Sr4AsPClBr (P2/m)

This crystal was built from Sr4P2ClBr (P2/m; itself a constructed crystal) by replacing 50% of the P by As in an ordered pattern.

The geometry is from HSE06 (VASP, 450 eV cutoff) under symmetry constraints. Single-point runs followed with v2-sregTM (VASP). Values from r2SCAN (VASP) and the machine-learned potential PET-OMAD-S follow a separate relaxation.

Computing times, on virtual CPUs of a shared Intel Xeon server
Method | k-points | One run
HSE06 (VASP) | 2×3×2 | not given
r2SCAN (VASP) | 4×6×4 | not given
v2-sregTM (VASP) | 4×6×4 | not given
GLLB-SC (GPAW) | 4×6×4 | 5.8 min on 2 CPUs
RS-DDH (VASP) | 2×4×2 | not given
PET-OMAD-S | n/a | under 1 s on 1 CPU
One run is the wall time to compute the 8-atom cell from scratch, at fixed geometry with those k-points, plus any analysis of its bands, orbitals and charges, which differs between methods. One run of RS-DDH (VASP) leaves out the run for its permittivity. Semilocal runs correct the energies, forces and stresses of HSE06 (VASP) for a coarse k-mesh, and a single run's time leaves them out.

The formation energy's elemental references include the Br2 molecule and orthorhombic P. v2-sregTM is a simplified and regularised form of Tao and Mo's meta-GGA. v2-sregTM typically makes a semiconductor's gap 0.9 eV too narrow. The HSE06 k-mesh is coarse, which can put its gap about 0.1 eV off.

The crystal is monoclinic (P2/m). Its primitive cell in extended XYZ format, in Å:
8
Lattice="7.7797 0 0.0041 0 4.4897 0 -2.593 0 7.2924" pbc="T T T"
As 0 0 0
P 3.89 2.245 0.002
Cl 2.593 0 3.648
Br -1.296 2.245 3.646
Sr 0.043 0 5.745
Sr 5.144 0 1.552
Sr 1.338 2.245 1.571
Sr 3.848 2.245 5.726

Property | HSE06 | r2SCAN | PET-OMAD-S | v2-sregTM
Band gap (eV) | 2.13 | 1.66 | n/a | 1.46
Formation energy (eV/atom) | −1.780 | −1.914 | −1.675 | n/a
Volume per atom (Å³) | 31.85 | 31.67 | 30.45 | n/a
Bulk modulus (GPa) | 31 | 32 | 30 | n/a
Shear modulus (GPa) | 19 | 20 | 19 | n/a
Debye temperature from elasticity (K) | 233 | 243 | 233 | n/a

In HSE06 the valence edge is mainly As p and Sr d. GLLB-SC in the program GPAW disagrees on the band gap, giving 3.19 eV.

At 0 K, PBEsol in the program VASP finds no imaginary vibration at the zone centre.